Relaxed point defects in WS2 (P63/mmc)

Each is one defect in a periodic cell, named by the atoms that it adds and removes. Nearby atoms may have rearranged, and its site needn't be the most stable one. Unless it was free, the lattice is the bulk crystal's, which may come from another functional.

One S vacancy (S47W24), relaxed in r2SCAN+D4:
71
Lattice="-9.5153 -5.4936 0 9.5153 -5.4936 0 0 0 12.5522" pbc="T T T"
S -3.173 -7.324 1.558
S 0 -7.323 1.556
S 3.173 -7.324 1.558
S -7.927 -4.579 1.556
S -4.757 -4.578 1.559
S -1.586 -4.577 1.559
S 1.586 -4.577 1.559
S 4.757 -4.578 1.559
S 7.927 -4.579 1.556
S -3.172 -1.832 1.559
S 0 -1.833 1.558
S 3.172 -1.832 1.559
W 0 -9.156 3.113
W -4.758 -6.409 3.121
W -1.586 -6.41 3.119
W 1.586 -6.41 3.119
W 4.758 -6.409 3.121
W -6.344 -3.662 3.119
W -3.172 -3.662 3.121
W 0 -3.663 3.121
W 3.172 -3.662 3.121
W 6.344 -3.662 3.119
W -1.586 -0.915 3.119
W 1.586 -0.915 3.119
S -1.582 -10.07 4.678
S 1.582 -10.07 4.678
S -3.171 -7.326 4.681
S 0 -7.329 4.678
S 3.171 -7.326 4.681
S -4.759 -4.578 4.682
S -1.586 -4.58 4.682
S 1.586 -4.58 4.682
S 4.759 -4.578 4.682
S -3.171 -1.83 4.682
S 0 -1.83 4.681
S 3.171 -1.83 4.682
S -3.092 -9.158 7.837
S 3.092 -9.158 7.837
S -1.544 -6.477 7.837
S 1.544 -6.477 7.837
S -4.743 -6.418 7.816
S 4.743 -6.418 7.816
S -7.968 -6.339 7.837
S 7.968 -6.339 7.837
S -3.172 -3.662 7.807
S 3.172 -3.662 7.807
S 0 -3.645 7.816
W -1.522 -10.035 9.433
W 1.522 -10.035 9.433
W 0 -7.399 9.433
W -6.347 -7.316 9.367
W -3.148 -7.338 9.389
W 3.148 -7.338 9.389
W 6.347 -7.316 9.367
W -4.767 -4.58 9.367
W -1.58 -4.585 9.367
W 1.58 -4.585 9.367
W 4.767 -4.58 9.367
W 0 -1.804 9.389
S -4.757 -6.409 10.926
S 4.757 -6.409 10.926
S -3.172 -3.662 10.921
S 0 -3.662 10.926
S 3.172 -3.662 10.921
S 0 -9.156 11.034
S -7.92 -6.391 10.952
S -1.565 -6.41 10.952
S 1.565 -6.41 10.952
S 7.92 -6.391 10.952
S -6.355 -3.68 10.952
S 6.355 -3.68 10.952
